Relaxed structures from a DFT study of PF2 adsorbed on Mo(110)

They can include metastable forms and reference structures, such as a clean host or a free molecule. Learned potentials proposed many of the starting structures, and made any amorphous part.

A slab (F2Mo64P), relaxed in rev-vdW-DF2 with the first 32 atoms held:
67
Lattice="10.9074 0 0 -3.6358 10.2836 0 0 0 22.5" pbc="T T F"
Mo 0 0 6
Mo 2.727 0 6
Mo 5.454 0 6
Mo 8.181 0 6
Mo -0.909 2.571 6
Mo 1.818 2.571 6
Mo 4.545 2.571 6
Mo 7.272 2.571 6
Mo -1.818 5.142 6
Mo 0.909 5.142 6
Mo 3.636 5.142 6
Mo 6.363 5.142 6
Mo -2.727 7.713 6
Mo 0 7.713 6
Mo 2.727 7.713 6
Mo 5.454 7.713 6
Mo 0.909 1.285 8.226
Mo 3.636 1.285 8.226
Mo 6.363 1.285 8.226
Mo 9.089 1.285 8.226
Mo 0 3.856 8.226
Mo 2.727 3.856 8.226
Mo 5.454 3.856 8.226
Mo 8.181 3.856 8.226
Mo -0.909 6.427 8.226
Mo 1.818 6.427 8.226
Mo 4.545 6.427 8.226
Mo 7.272 6.427 8.226
Mo -1.818 8.998 8.226
Mo 0.909 8.998 8.226
Mo 3.636 8.998 8.226
Mo 6.363 8.998 8.226
Mo 5.474 0.029 10.424
Mo 9.069 5.113 10.423
Mo -0.906 2.567 10.464
Mo 1.818 2.571 10.459
Mo 4.541 2.575 10.463
Mo 7.272 2.571 10.463
Mo 0.901 5.145 10.476
Mo 3.627 5.148 10.468
Mo 6.358 5.144 10.463
Mo -2.722 7.707 10.476
Mo 0 7.713 10.456
Mo 2.722 7.719 10.476
Mo 5.454 7.713 10.459
Mo -3.627 10.277 10.468
Mo -0.902 10.281 10.476
Mo 4.55 10.282 10.464
Mo 0.908 1.286 12.602
Mo 3.622 1.291 12.606
Mo 6.355 1.274 12.587
Mo 9.084 1.29 12.595
Mo 0.014 3.851 12.606
Mo 2.728 3.855 12.601
Mo 5.459 3.853 12.595
Mo 8.188 3.868 12.587
Mo -0.92 6.412 12.635
Mo 1.839 6.412 12.643
Mo 4.546 6.426 12.601
Mo 7.262 6.438 12.606
Mo -1.839 9.013 12.643
Mo 0.919 9.013 12.634
Mo 3.646 8.987 12.606
Mo 6.362 8.999 12.601
P 0.002 7.712 14.425
F 0.963 7.03 15.561
F -0.952 8.389 15.568

A slab (F2Mo64P), relaxed in rev-vdW-DF2 with the first 32 atoms held:
67
Lattice="10.9074 0 0 -3.6358 10.2836 0 0 0 22.5" pbc="T T F"
Mo 0 0 6
Mo 2.727 0 6
Mo 5.454 0 6
Mo 8.181 0 6
Mo -0.909 2.571 6
Mo 1.818 2.571 6
Mo 4.545 2.571 6
Mo 7.272 2.571 6
Mo -1.818 5.142 6
Mo 0.909 5.142 6
Mo 3.636 5.142 6
Mo 6.363 5.142 6
Mo -2.727 7.713 6
Mo 0 7.713 6
Mo 2.727 7.713 6
Mo 5.454 7.713 6
Mo 0.909 1.285 8.226
Mo 3.636 1.285 8.226
Mo 6.363 1.285 8.226
Mo 9.089 1.285 8.226
Mo 0 3.856 8.226
Mo 2.727 3.856 8.226
Mo 5.454 3.856 8.226
Mo 8.181 3.856 8.226
Mo -0.909 6.427 8.226
Mo 1.818 6.427 8.226
Mo 4.545 6.427 8.226
Mo 7.272 6.427 8.226
Mo -1.818 8.998 8.226
Mo 0.909 8.998 8.226
Mo 3.636 8.998 8.226
Mo 6.363 8.998 8.226
Mo -0.885 2.599 10.421
Mo 2.708 7.68 10.421
Mo 2.727 0.001 10.459
Mo 8.177 0.003 10.459
Mo 10.903 0.005 10.472
Mo 1.823 2.569 10.461
Mo 4.555 2.564 10.466
Mo 7.28 2.566 10.482
Mo 0.91 5.141 10.463
Mo 3.639 5.137 10.461
Mo 6.362 5.141 10.459
Mo 9.086 5.145 10.465
Mo -0.005 7.715 10.465
Mo 5.448 7.715 10.472
Mo 8.17 7.72 10.47
Mo 1.825 10.277 10.481
Mo 0.923 1.273 12.606
Mo 3.624 1.285 12.602
Mo 9.118 1.299 12.623
Mo -0.008 3.849 12.587
Mo 2.724 3.858 12.593
Mo 5.45 3.868 12.602
Mo 8.175 3.864 12.604
Mo -0.901 6.422 12.598
Mo 1.822 6.437 12.587
Mo 4.561 6.419 12.606
Mo 7.27 6.434 12.602
Mo -1.825 8.997 12.602
Mo 0.9 9.002 12.604
Mo 3.633 8.967 12.623
Mo 6.307 1.325 12.668
Mo 6.376 8.989 12.652
P 8.045 0.095 14.376
F 6.768 1 15.097
F 4.987 9.967 15.823

A slab (F2Mo64P), relaxed in rev-vdW-DF2 with the first 32 atoms held:
67
Lattice="10.9074 0 0 -3.6358 10.2836 0 0 0 22.5" pbc="T T F"
Mo 0 0 6
Mo 2.727 0 6
Mo 5.454 0 6
Mo 8.181 0 6
Mo -0.909 2.571 6
Mo 1.818 2.571 6
Mo 4.545 2.571 6
Mo 7.272 2.571 6
Mo -1.818 5.142 6
Mo 0.909 5.142 6
Mo 3.636 5.142 6
Mo 6.363 5.142 6
Mo -2.727 7.713 6
Mo 0 7.713 6
Mo 2.727 7.713 6
Mo 5.454 7.713 6
Mo 0.909 1.285 8.226
Mo 3.636 1.285 8.226
Mo 6.363 1.285 8.226
Mo 9.089 1.285 8.226
Mo 0 3.856 8.226
Mo 2.727 3.856 8.226
Mo 5.454 3.856 8.226
Mo 8.181 3.856 8.226
Mo -0.909 6.427 8.226
Mo 1.818 6.427 8.226
Mo 4.545 6.427 8.226
Mo 7.272 6.427 8.226
Mo -1.818 8.998 8.226
Mo 0.909 8.998 8.226
Mo 3.636 8.998 8.226
Mo 6.363 8.998 8.226
Mo 9.994 2.547 10.441
Mo 0.005 7.739 10.439
Mo 2.725 0.005 10.455
Mo 5.46 0.007 10.466
Mo 1.816 2.572 10.462
Mo 4.546 2.575 10.464
Mo 7.27 2.573 10.47
Mo -1.812 5.124 10.475
Mo 3.632 5.141 10.461
Mo 6.366 5.142 10.461
Mo 0.903 5.161 10.475
Mo -2.725 7.712 10.462
Mo 2.729 7.71 10.471
Mo 5.453 7.709 10.464
Mo -3.634 10.279 10.455
Mo 4.539 10.277 10.466
Mo 0.917 1.267 12.611
Mo 3.642 1.291 12.597
Mo 6.367 1.287 12.605
Mo 9.1 1.273 12.587
Mo 2.74 3.853 12.614
Mo 5.454 3.86 12.602
Mo 8.167 3.868 12.607
Mo 1.829 6.414 12.607
Mo 4.544 6.423 12.603
Mo 7.255 6.432 12.615
Mo -0.956 6.492 12.648
Mo -1.826 9.015 12.611
Mo 0.898 9.009 12.586
Mo 3.63 8.997 12.605
Mo 6.356 8.991 12.598
Mo 0.046 3.788 12.65
P -0.495 5.13 14.546
F -1.638 4.754 15.63
F 0.613 5.484 15.671

A slab (F2Mo64P), relaxed in rev-vdW-DF2 with the first 32 atoms held:
67
Lattice="10.9074 0 0 -3.6358 10.2836 0 0 0 22.5" pbc="T T F"
Mo 0 0 6
Mo 2.727 0 6
Mo 5.454 0 6
Mo 8.181 0 6
Mo -0.909 2.571 6
Mo 1.818 2.571 6
Mo 4.545 2.571 6
Mo 7.272 2.571 6
Mo -1.818 5.142 6
Mo 0.909 5.142 6
Mo 3.636 5.142 6
Mo 6.363 5.142 6
Mo -2.727 7.713 6
Mo 0 7.713 6
Mo 2.727 7.713 6
Mo 5.454 7.713 6
Mo 0.909 1.285 8.226
Mo 3.636 1.285 8.226
Mo 6.363 1.285 8.226
Mo 9.089 1.285 8.226
Mo 0 3.856 8.226
Mo 2.727 3.856 8.226
Mo 5.454 3.856 8.226
Mo 8.181 3.856 8.226
Mo -0.909 6.427 8.226
Mo 1.818 6.427 8.226
Mo 4.545 6.427 8.226
Mo 7.272 6.427 8.226
Mo -1.818 8.998 8.226
Mo 0.909 8.998 8.226
Mo 3.636 8.998 8.226
Mo 6.363 8.998 8.226
Mo 1.808 2.54 10.427
Mo 5.452 0.003 10.454
Mo 8.183 0.005 10.466
Mo 4.541 2.573 10.466
Mo 7.27 2.575 10.461
Mo 9.996 2.574 10.47
Mo -1.815 5.143 10.458
Mo 0.913 5.12 10.475
Mo 6.358 5.144 10.464
Mo 3.63 5.158 10.478
Mo -2.727 7.71 10.463
Mo 0.002 7.711 10.46
Mo 2.733 7.725 10.458
Mo 5.459 7.714 10.465
Mo -0.907 10.28 10.456
Mo 7.264 10.276 10.467
Mo 0.919 1.288 12.587
Mo 3.644 1.275 12.61
Mo 6.367 1.29 12.603
Mo 9.097 1.29 12.6
Mo 2.776 3.81 12.646
Mo 5.489 3.833 12.609
Mo -0.01 3.868 12.603
Mo 8.179 3.865 12.606
Mo -0.919 6.432 12.612
Mo 4.57 6.425 12.628
Mo 7.281 6.431 12.596
Mo -1.823 9 12.597
Mo 0.901 9.022 12.611
Mo 3.628 9.019 12.584
Mo 6.37 9.005 12.605
Mo 1.762 6.507 12.66
P 2.726 5.3 14.477
F 4.178 5.92 15.08
F 2.095 5.133 15.945

A slab (F2Mo64P), relaxed in rev-vdW-DF2 with the first 32 atoms held:
67
Lattice="10.9074 0 0 -3.6358 10.2836 0 0 0 22.5" pbc="T T F"
Mo 0 0 6
Mo 2.727 0 6
Mo 5.454 0 6
Mo 8.181 0 6
Mo -0.909 2.571 6
Mo 1.818 2.571 6
Mo 4.545 2.571 6
Mo 7.272 2.571 6
Mo -1.818 5.142 6
Mo 0.909 5.142 6
Mo 3.636 5.142 6
Mo 6.363 5.142 6
Mo -2.727 7.713 6
Mo 0 7.713 6
Mo 2.727 7.713 6
Mo 5.454 7.713 6
Mo 0.909 1.285 8.226
Mo 3.636 1.285 8.226
Mo 6.363 1.285 8.226
Mo 9.089 1.285 8.226
Mo 0 3.856 8.226
Mo 2.727 3.856 8.226
Mo 5.454 3.856 8.226
Mo 8.181 3.856 8.226
Mo -0.909 6.427 8.226
Mo 1.818 6.427 8.226
Mo 4.545 6.427 8.226
Mo 7.272 6.427 8.226
Mo -1.818 8.998 8.226
Mo 0.909 8.998 8.226
Mo 3.636 8.998 8.226
Mo 6.363 8.998 8.226
Mo 2.751 0.028 10.421
Mo 6.344 5.109 10.421
Mo -0.91 2.57 10.459
Mo 1.814 2.574 10.465
Mo 4.545 2.57 10.463
Mo 7.275 2.566 10.461
Mo 0.899 5.149 10.47
Mo 3.632 5.144 10.465
Mo 9.084 5.144 10.472
Mo -0.004 7.717 10.472
Mo 2.727 7.714 10.459
Mo 5.461 7.706 10.481
Mo 8.177 7.715 10.459
Mo -3.627 10.279 10.481
Mo 1.823 10.282 10.461
Mo 4.555 10.276 10.466
Mo 0.903 1.293 12.604
Mo 3.628 1.278 12.587
Mo 6.36 1.288 12.593
Mo 9.086 1.297 12.602
Mo 8.197 3.848 12.606
Mo -0.001 3.863 12.602
Mo 2.735 3.851 12.598
Mo 5.458 3.866 12.587
Mo 1.811 6.426 12.602
Mo 4.536 6.431 12.604
Mo 7.269 6.396 12.623
Mo -1.79 9.011 12.624
Mo 0.922 8.985 12.606
Mo 3.624 8.998 12.602
Mo -0.894 6.417 12.651
Mo 6.308 9.037 12.668
P 8.048 7.806 14.378
F 6.776 8.706 15.108
F -2.269 7.392 15.819
